Relaxed structures: Im-3m Li(110) on I4/mcm Hf2Ge(211)

16 cells of Li(110) on 3 of Hf2Ge(211), with [1-1-2] along [01-1]; the film is strained by −1.0% and −1.7% in the plane and +0.8% along its normal. The learned potential PET-MAD placed the film on the substrate, for up to three pairs of terminations. DFT then relaxed up to 6 Å on each side of the interface, with the rest of the substrate held and the rest of the film rigid, and the same atoms of each slab alone.

The interface (Ge30Hf60Li80), relaxed in r2SCAN+rVV10:
170
Lattice="-1.4598 8.2919 0 -16.0245 0 0 0 0 38.4" pbc="T T F"
Ge -11.379 1.463 7.547
Ge -6.037 1.463 7.547
Ge -0.696 1.463 7.547
Hf -14.17 5.146 8.041
Hf -8.828 5.146 8.041
Hf -3.487 5.146 8.041
Hf -16.949 7.273 8.303
Hf -11.607 7.273 8.303
Hf -6.266 7.273 8.303
Hf -14.147 1.94 8.411
Hf -8.806 1.94 8.411
Hf -3.464 1.94 8.411
Hf -11.601 3.979 8.733
Hf -6.259 3.979 8.733
Hf -0.918 3.979 8.733
Ge -14.238 7.856 8.767
Ge -8.896 7.856 8.767
Ge -3.554 7.856 8.767
Ge -15.552 5.925 10.259
Ge -10.21 5.925 10.259
Ge -4.869 5.925 10.259
Hf -11.368 1.394 10.466
Hf -6.027 1.394 10.466
Hf -0.685 1.394 10.466
Hf -14.165 3.535 10.793
Hf -8.824 3.535 10.793
Hf -3.483 3.535 10.793
Hf -12.888 6.423 10.929
Hf -7.547 6.423 10.929
Hf -2.205 6.423 10.929
Hf -14.19 0.246 11.228
Hf -8.848 0.246 11.228
Hf -3.507 0.246 11.228
Ge -11.496 4.028 11.53
Ge -6.154 4.028 11.53
Ge -0.813 4.028 11.53
Ge -12.79 2.13 12.796
Ge -7.448 2.13 12.796
Ge -2.107 2.13 12.796
Hf -15.422 5.916 13.04
Hf -10.081 5.916 13.04
Hf -4.739 5.916 13.04
Hf -12.873 8.032 13.349
Hf -7.531 8.032 13.349
Hf -2.19 8.032 13.349
Hf -15.46 2.624 13.527
Hf -10.119 2.624 13.527
Hf -4.778 2.624 13.527
Hf -12.911 4.74 13.836
Hf -7.569 4.74 13.836
Hf -2.228 4.74 13.836
Ge -14.084 0.235 14.079
Ge -8.742 0.235 14.079
Ge -3.401 0.235 14.079
Ge -16.839 6.633 15.351
Ge -11.498 6.631 15.356
Ge -6.161 6.631 15.359
Hf -12.677 2.116 15.634
Hf -7.338 2.117 15.64
Hf -1.996 2.114 15.632
Hf -15.458 4.243 15.931
Hf -10.116 4.238 15.941
Hf -4.781 4.242 15.943
Hf -14.171 7.12 16.084
Hf -8.834 7.12 16.089
Hf -3.491 7.122 16.08
Hf -15.487 0.972 16.401
Hf -10.144 0.97 16.413
Hf -4.804 0.971 16.41
Ge -12.804 4.726 16.625
Ge -7.465 4.724 16.632
Ge -2.113 4.726 16.604
Ge -14.094 2.818 18.002
Ge -8.747 2.815 18.036
Ge -3.402 2.815 18.01
Hf -16.778 6.65 18.152
Hf -11.419 6.624 18.157
Hf -6.103 6.635 18.171
Hf -12.733 0.428 18.46
Hf -7.387 0.429 18.469
Hf -2.044 0.433 18.459
Hf -11.401 3.377 18.585
Hf -6.045 3.409 18.607
Hf -0.714 3.417 18.586
Hf -3.511 5.498 18.817
Hf -14.214 5.483 18.879
Hf -8.861 5.484 18.897
Ge -15.483 0.899 19.274
Ge -10.15 0.87 19.282
Ge -4.795 0.891 19.286
Li -14.008 2.739 20.543
Li -3.286 2.67 20.583
Li -8.73 2.729 20.669
Li -16.892 5.164 20.904
Li -6.435 4.982 21.042
Li -12.816 7.223 21.013
Li -7.529 7.529 21.038
Li -10.215 7.82 21.008
Li -4.892 7.798 21.044
Li -11.27 4.89 21.073
Li -2.164 7.595 21.068
Li -15.496 8.009 21.117
Li -11.409 1.753 21.336
Li -0.616 2.107 21.317
Li -5.894 2.034 21.368
Li -3.795 5.16 21.732
Li -14.518 5.001 22.32
Li -9.059 5.874 23.11
Li -3.057 1.105 23.463
Li -13.487 2.567 23.501
Li -7.599 3.282 23.514
Li -1.48 4.006 23.543
Li -9.174 0.358 23.634
Li -10.572 3.079 23.674
Li -12.094 5.713 23.732
Li -6.019 6.342 23.685
Li -16.157 6.926 23.701
Li -13.622 8.246 23.686
Li -6.151 0.547 23.775
Li -15.982 1.222 23.802
Li -4.651 3.58 23.756
Li -3.03 6.833 23.77
Li -0.984 0.129 26.1
Li -14.095 0.647 26.1
Li -11.181 1.165 26.1
Li -8.268 1.684 26.1
Li -5.355 2.202 26.1
Li -2.441 2.72 26.1
Li -15.552 3.238 26.1
Li -12.639 3.757 26.1
Li -9.726 4.275 26.1
Li -6.812 4.793 26.1
Li -3.899 5.311 26.1
Li -17.01 5.83 26.1
Li -14.097 6.348 26.1
Li -11.183 6.866 26.1
Li -8.27 7.384 26.1
Li -5.357 7.903 26.1
Li -8.995 0.136 28.529
Li -6.081 0.654 28.529
Li -3.168 1.172 28.529
Li -16.279 1.69 28.529
Li -13.366 2.209 28.529
Li -10.452 2.727 28.529
Li -7.539 3.245 28.529
Li -4.626 3.763 28.529
Li -1.712 4.282 28.529
Li -14.823 4.8 28.529
Li -11.91 5.318 28.529
Li -8.997 5.836 28.529
Li -6.083 6.355 28.529
Li -3.17 6.873 28.529
Li -16.281 7.391 28.529
Li -13.368 7.909 28.529
Li -0.999 0.149 30.902
Li -14.11 0.668 30.902
Li -11.196 1.186 30.902
Li -8.283 1.704 30.902
Li -5.37 2.223 30.902
Li -2.456 2.741 30.902
Li -15.568 3.259 30.902
Li -12.654 3.777 30.902
Li -9.741 4.295 30.902
Li -6.827 4.814 30.902
Li -3.914 5.332 30.902
Li -17.025 5.85 30.902
Li -14.112 6.368 30.902
Li -11.199 6.887 30.902
Li -8.285 7.405 30.902
Li -5.372 7.923 30.902

The strained slab of Im-3m Li(110) alone (Li80), relaxed in r2SCAN+rVV10:
80
Lattice="-1.4598 8.2919 0 -16.0245 0 0 0 0 23.04" pbc="T T F"
Li -14.212 0.703 6.702
Li -8.412 1.782 6.719
Li -2.567 2.79 6.739
Li -12.761 3.819 6.706
Li -6.948 4.89 6.713
Li -1.122 5.883 6.729
Li -11.32 6.958 6.7
Li -8.406 7.478 6.747
Li -5.484 7.979 6.711
Li -1.098 0.186 6.75
Li -11.312 1.242 6.77
Li -5.49 2.28 6.764
Li -15.673 3.296 6.764
Li -9.865 4.379 6.761
Li -4.043 5.384 6.755
Li -14.226 6.394 6.754
Li -9.042 0.171 9.104
Li -6.125 0.678 9.126
Li -3.209 1.18 9.111
Li -0.309 1.711 9.12
Li -13.414 2.231 9.092
Li -10.494 2.763 9.127
Li -7.576 3.281 9.101
Li -4.649 3.778 9.124
Li -1.747 4.312 9.123
Li -14.865 4.825 9.13
Li -11.954 5.352 9.087
Li -9.038 5.876 9.123
Li -6.118 6.372 9.1
Li -3.213 6.893 9.124
Li -16.326 7.417 9.099
Li -13.415 7.924 9.122
Li -0.981 0.133 11.538
Li -14.092 0.651 11.538
Li -11.179 1.169 11.538
Li -8.265 1.687 11.538
Li -5.352 2.206 11.538
Li -2.439 2.724 11.538
Li -15.55 3.242 11.538
Li -12.636 3.76 11.538
Li -9.723 4.279 11.538
Li -6.81 4.797 11.538
Li -3.896 5.315 11.538
Li -17.008 5.833 11.538
Li -14.094 6.352 11.538
Li -11.181 6.87 11.538
Li -8.268 7.388 11.538
Li -5.354 7.906 11.538
Li -8.992 0.139 13.966
Li -6.079 0.658 13.966
Li -3.165 1.176 13.966
Li -16.276 1.694 13.966
Li -13.363 2.212 13.966
Li -10.45 2.731 13.966
Li -7.536 3.249 13.966
Li -4.623 3.767 13.966
Li -1.71 4.285 13.966
Li -14.821 4.804 13.966
Li -11.908 5.322 13.966
Li -8.994 5.84 13.966
Li -6.081 6.358 13.966
Li -3.167 6.877 13.966
Li -16.278 7.395 13.966
Li -13.365 7.913 13.966
Li -0.996 0.153 16.34
Li -14.107 0.671 16.34
Li -11.194 1.19 16.34
Li -8.28 1.708 16.34
Li -5.367 2.226 16.34
Li -2.454 2.744 16.34
Li -15.565 3.263 16.34
Li -12.652 3.781 16.34
Li -9.738 4.299 16.34
Li -6.825 4.817 16.34
Li -3.911 5.336 16.34
Li -17.023 5.854 16.34
Li -14.109 6.372 16.34
Li -11.196 6.89 16.34
Li -8.283 7.409 16.34
Li -5.369 7.927 16.34
